Relaxed surfaces of CuMgZr2 (P4/mmm)

Miller indices refer to the conventional cell with roughly a = 3.2 Å, c = 7.9 Å. A slab's termination, or an adsorbate's site, needn't be the most stable one. Unless it was free, the lattice is the bulk crystal's, which may come from another functional.

A (001) slab with F added as an adsorbate (Cu8FMg8Zr16), relaxed in r2SCAN with the first 16 atoms held:
33
Lattice="6.431 0 0 0 6.431 0 0 0 28.2931" pbc="T T F"
Mg 0 0 6.286
Mg 3.216 0 6.286
Mg 0 3.216 6.286
Mg 3.216 3.216 6.286
Zr 1.608 1.608 8.44
Zr 4.823 1.608 8.44
Zr 1.608 4.823 8.44
Zr 4.823 4.823 8.44
Cu 0 0 10.128
Cu 3.216 0 10.128
Cu 0 3.216 10.128
Cu 3.216 3.216 10.128
Zr 1.608 1.608 11.788
Zr 4.823 1.608 11.788
Zr 1.608 4.823 11.788
Zr 4.823 4.823 11.788
Mg 0 3.235 14.027
Mg 3.216 3.236 14.031
Mg 0 6.412 14.027
Mg 3.216 6.411 14.031
Zr 1.606 1.608 16.236
Zr 4.825 1.608 16.236
Zr 1.598 4.823 16.334
Zr 4.833 4.823 16.334
Cu 3.216 0.287 18.035
Cu 3.216 2.928 18.035
Cu 0 0.287 18.069
Cu 0 2.928 18.069
Zr 1.609 4.823 19.26
Zr 4.822 4.823 19.26
Zr 1.583 1.608 19.866
Zr 4.848 1.608 19.866
F 0 1.608 21.304
